Relaxed surfaces of CdBa15Pt8O24 (Pm)

Miller indices refer to the conventional cell with roughly a = 7.8 Å, b = 8.1 Å, c = 13.2 Å, beta = 90.0°. A slab's termination, or an adsorbate's site, needn't be the most stable one. Unless it was free, the lattice is the bulk crystal's, which may come from another functional.

A (001) slab (15 Ba, 1 Cd, 24 O and 8 Pt atoms), relaxed in r2SCAN with the first 16 atoms held:
48
Lattice="7.8321 0 0 0 8.0457 0 0 0 26.5895" pbc="T T F"
Ba 5.911 0 11.894
Ba 2.188 4.023 11.943
Ba 6.058 4.023 11.895
Cd 1.884 0 12.034
O 0.366 1.779 12.011
O 0.366 6.267 12.011
O 4.112 2.067 12.063
O 4.112 5.978 12.063
O 2.134 0 14.453
O 6.047 0 14.526
O 6.092 4.023 14.517
Ba 0.133 1.978 14.647
O 2.126 4.023 14.553
Ba 0.133 6.067 14.647
Ba 4.011 1.99 14.655
Ba 4.011 6.056 14.655
Ba 5.786 0 7.916
O 0.026 2.085 7.9
O 0.026 5.961 7.9
O 3.881 1.892 7.957
Ba 6.097 4.023 8.005
O 3.881 6.153 7.957
Ba 1.897 0 8.051
Ba 2.147 4.023 8.06
O 7.522 0 9.742
O 4.334 4.023 9.831
Pt 0.141 1.964 9.952
Pt 3.96 1.966 10.024
Pt 0.141 6.082 9.952
Pt 3.96 6.08 10.024
O 0.382 4.023 10.12
O 3.38 0 10.286
Pt 2.166 0 16.589
Pt 6.091 0 16.605
Pt 2.164 4.023 16.619
Pt 6.097 4.023 16.594
O 1.896 2.01 16.682
O 5.827 2.012 16.688
O 1.896 6.035 16.682
O 5.827 6.034 16.688
O 2.156 0 18.629
Ba 0.087 2.018 18.578
Ba 4.016 2.021 18.573
Ba 0.087 6.028 18.578
Ba 4.016 6.025 18.573
O 6.073 0 18.665
O 2.154 4.023 18.682
O 6.061 4.023 18.656
